Relaxed crystal structures

Zn2HfO4 (C2/m), relaxed in r2SCAN+rVV10:
{"group": "C2/m", "cell": {"a": 10.817, "b": 3.238, "c": 5.226, "beta": 108.36}, "sites": [["Zn", "4i", 0.3308, 0, 0.3929], ["Hf", "2a", 0, 0, 0], ["O", "4i", 0.1404, 0, 0.3797], ["O", "4i", 0.4062, 0, 0.1139]]}

HfTi2N4 (Cmcm), relaxed in r2SCAN+rVV10:
{"group": "Cmcm", "cell": {"a": 2.958, "b": 9.727, "c": 9.941}, "sites": [["Hf", "4c", 0, 0.1155, 0.25], ["Ti", "8f", 0, 0.3683, 0.0706], ["N", "4a", 0, 0, 0], ["N", "4c", 0, 0.459, 0.25], ["N", "8f", 0, 0.269, 0.6188]]}

Hf2ZrN4 (Pnma), relaxed in r2SCAN+rVV10:
{"group": "Pnma", "cell": {"a": 9.127, "b": 3.156, "c": 11.182}, "sites": [["Zr", "4c", 0.7448, 0.25, 0.6519], ["Hf", "4c", 0.4307, 0.25, 0.1125], ["Hf", "4c", 0.404, 0.25, 0.607], ["N", "4c", 0.2254, 0.25, 0.1984], ["N", "4c", 0.1528, 0.25, 0.4797], ["N", "4c", 0.4953, 0.25, 0.7879], ["N", "4c", 0.4263, 0.25, 0.413]]}

Hf3N4 (Pnma), relaxed in r2SCAN+rVV10:
{"group": "Pnma", "cell": {"a": 9.108, "b": 3.14, "c": 11.154}, "sites": [["Hf", "4c", 0.7461, 0.25, 0.6511], ["Hf", "4c", 0.4302, 0.25, 0.1125], ["Hf", "4c", 0.4041, 0.25, 0.6074], ["N", "4c", 0.227, 0.25, 0.2008], ["N", "4c", 0.1549, 0.25, 0.4799], ["N", "4c", 0.491, 0.25, 0.79], ["N", "4c", 0.4262, 0.25, 0.4118]]}
